Relaxed structures: CdSnSeO6

In CdSnSeO6, every Cd atom was replaced by Mg, Ca or Zn. Each began in the structure of CdSnSeO6, and the atoms and the lattice relaxed within its symmetry.

CdSnSeO6 (P312), relaxed in r2SCAN (our DFT code):
{"group": "P312", "cell": {"a": 5.121, "c": 4.806}, "sites": [["Cd", "1a", 0, 0, 0], ["O", "6l", 0.3857, 0.0351, 0.2834], ["Se", "1f", "2/3", "1/3", 0.5], ["Sn", "1d", "1/3", "2/3", 0.5]]}

CdSnSeO6 (P312), relaxed in LDA (our DFT code):
{"group": "P312", "cell": {"a": 5.091, "c": 4.685}, "sites": [["Cd", "1a", 0, 0, 0], ["O", "6l", 0.3845, 0.0348, 0.2784], ["Se", "1f", "2/3", "1/3", 0.5], ["Sn", "1d", "1/3", "2/3", 0.5]]}

CdSnSeO6 (P312), relaxed in PBEsol+D3 (SIESTA):
{"group": "P312", "cell": {"a": 5.202, "c": 4.719}, "sites": [["Cd", "1a", 0, 0, 0], ["O", "6l", 0.3842, 0.0297, 0.2696], ["Se", "1f", "2/3", "1/3", 0.5], ["Sn", "1d", "1/3", "2/3", 0.5]]}

MgSnSeO6 (P312), relaxed in LDA (our DFT code):
{"group": "P312", "cell": {"a": 5.002, "c": 4.446}, "sites": [["Mg", "1a", 0, 0, 0], ["O", "6l", 0.372, 0.035, 0.2683], ["Se", "1f", "2/3", "1/3", 0.5], ["Sn", "1d", "1/3", "2/3", 0.5]]}

MgSnSeO6 (P312), relaxed in PBEsol+D3 (SIESTA):
{"group": "P312", "cell": {"a": 5.118, "c": 4.492}, "sites": [["Mg", "1a", 0, 0, 0], ["O", "6l", 0.3704, 0.0299, 0.2613], ["Se", "1f", "2/3", "1/3", 0.5], ["Sn", "1d", "1/3", "2/3", 0.5]]}

CaSnSeO6 (P312), relaxed in LDA (our DFT code):
{"group": "P312", "cell": {"a": 5.084, "c": 4.883}, "sites": [["Ca", "1a", 0, 0, 0], ["O", "6l", 0.3863, 0.036, 0.286], ["Se", "1f", "2/3", "1/3", 0.5], ["Sn", "1d", "1/3", "2/3", 0.5]]}

CaSnSeO6 (P312), relaxed in PBEsol+D3 (SIESTA):
{"group": "P312", "cell": {"a": 5.19, "c": 4.957}, "sites": [["Ca", "1a", 0, 0, 0], ["O", "6l", 0.3847, 0.0311, 0.2797], ["Se", "1f", "2/3", "1/3", 0.5], ["Sn", "1d", "1/3", "2/3", 0.5]]}

ZnSnSeO6 (P312), relaxed in PBEsol (VASP):
{"group": "P312", "cell": {"a": 5.062, "c": 4.479}, "sites": [["O", "6l", 0.3719, 0.0337, 0.2671], ["Se", "1f", "2/3", "1/3", 0.5], ["Sn", "1d", "1/3", "2/3", 0.5], ["Zn", "1a", 0, 0, 0]]}

ZnSnSeO6 (P312), relaxed in LDA (our DFT code):
{"group": "P312", "cell": {"a": 5.008, "c": 4.391}, "sites": [["O", "6l", 0.3709, 0.0341, 0.2655], ["Se", "1f", "2/3", "1/3", 0.5], ["Sn", "1d", "1/3", "2/3", 0.5], ["Zn", "1a", 0, 0, 0]]}

ZnSnSeO6 (P312), relaxed in PBEsol+D3 (SIESTA):
{"group": "P312", "cell": {"a": 5.119, "c": 4.421}, "sites": [["O", "6l", 0.3685, 0.0289, 0.2575], ["Se", "1f", "2/3", "1/3", 0.5], ["Sn", "1d", "1/3", "2/3", 0.5], ["Zn", "1a", 0, 0, 0]]}

ZnSnSeO6 (P312), held on the lattice of CdSnSeO6, relaxed in r2SCAN (our DFT code):
{"group": "P312", "cell": {"a": 5.121, "c": 4.805}, "sites": [["O", "6l", 0.3766, 0.0346, 0.2816], ["Se", "1f", "2/3", "1/3", 0.5], ["Sn", "1d", "1/3", "2/3", 0.5], ["Zn", "1a", 0, 0, 0]]}

ZnSnSeO6 (P312), held on the lattice of CdSnSeO6, relaxed in PBEsol (VASP):
{"group": "P312", "cell": {"a": 5.143, "c": 4.792}, "sites": [["O", "6l", 0.3758, 0.0339, 0.2787], ["Se", "1f", "2/3", "1/3", 0.5], ["Sn", "1d", "1/3", "2/3", 0.5], ["Zn", "1a", 0, 0, 0]]}

ZnSnSeO6 (P312), held on the lattice of CdSnSeO6, relaxed in LDA (our DFT code):
{"group": "P312", "cell": {"a": 5.091, "c": 4.686}, "sites": [["O", "6l", 0.3746, 0.0343, 0.2767], ["Se", "1f", "2/3", "1/3", 0.5], ["Sn", "1d", "1/3", "2/3", 0.5], ["Zn", "1a", 0, 0, 0]]}

ZnSnSeO6 (P312), held on the lattice of CdSnSeO6, relaxed in PBEsol+D3 (SIESTA):
{"group": "P312", "cell": {"a": 5.202, "c": 4.719}, "sites": [["O", "6l", 0.3718, 0.0287, 0.2682], ["Se", "1f", "2/3", "1/3", 0.5], ["Sn", "1d", "1/3", "2/3", 0.5], ["Zn", "1a", 0, 0, 0]]}
